Relaxed surfaces of Sr3CaO4 (Cmmm)

Miller indices refer to the conventional cell with roughly a = 7.2 Å, b = 10.1 Å, c = 3.6 Å. A slab's termination, or an adsorbate's site, needn't be the most stable one. Unless it was free, the lattice is the bulk crystal's, which may come from another functional.

A (010) slab (3 Ca, 12 O and 9 Sr atoms), relaxed in r2SCAN with the first 8 atoms held:
24
Lattice="3.587 0 0 0 7.1805 0 0 0 28.1336" pbc="T T F"
Ca 0 0 12.773
O 1.793 1.731 12.773
Sr 0 3.59 12.773
O 1.793 5.449 12.773
O 0 0 15.258
Sr 1.793 1.795 15.309
Sr 1.793 5.385 15.309
O 0 3.59 15.361
Sr 0 0 7.654
O 1.793 1.865 7.754
Ca 0 3.59 7.815
O 1.793 5.315 7.754
O 0 0 10.244
Sr 1.793 1.781 10.23
O 0 3.59 10.184
Sr 1.793 5.4 10.23
Sr 0 0 17.841
O 1.793 1.863 17.872
Ca 0 3.59 17.851
O 1.793 5.317 17.872
O 0 3.59 20.224
O 0 0 20.305
Sr 1.793 1.813 20.355
Sr 1.793 5.367 20.355

A (201) slab (5 Ca, 20 O and 15 Sr atoms), relaxed in r2SCAN:
40
Lattice="7.1756 0 0 0.0032 7.1756 0 0 0 25.6407" pbc="T T F"
Sr 5.376 1.798 7.721
Sr 1.801 5.375 7.721
Sr 1.806 1.805 7.768
O 7.135 3.626 7.786
O 3.629 7.134 7.786
O 7.146 7.143 7.85
O 3.625 3.624 7.922
Ca 5.364 5.362 7.918
O 5.347 1.829 10.248
O 1.831 5.346 10.248
Sr 0.008 0.008 10.293
Sr 3.582 0.007 10.279
O 1.83 1.829 10.298
Sr 0.009 3.582 10.279
Ca 3.58 3.579 10.282
O 5.35 5.348 10.256
O 3.547 0.044 12.82
Ca 1.796 1.796 12.82
Sr 5.384 1.796 12.82
O 0.046 3.547 12.82
O 3.552 3.55 12.763
Sr 1.798 5.383 12.82
Sr 5.386 5.383 12.82
O 0.041 0.041 12.878
O 1.763 1.762 15.342
Sr 3.584 3.583 15.348
Ca 0.013 0.013 15.359
Sr 3.584 0.009 15.361
O 5.422 1.762 15.393
Sr 0.011 3.584 15.361
O 1.764 5.421 15.393
O 5.421 5.419 15.385
Ca 5.407 5.405 17.723
O 7.146 7.143 17.719
O 3.625 3.623 17.791
Sr 1.787 1.786 17.873
Sr 5.392 1.793 17.92
O 7.142 3.633 17.855
Sr 1.795 5.392 17.92
O 3.636 7.141 17.855
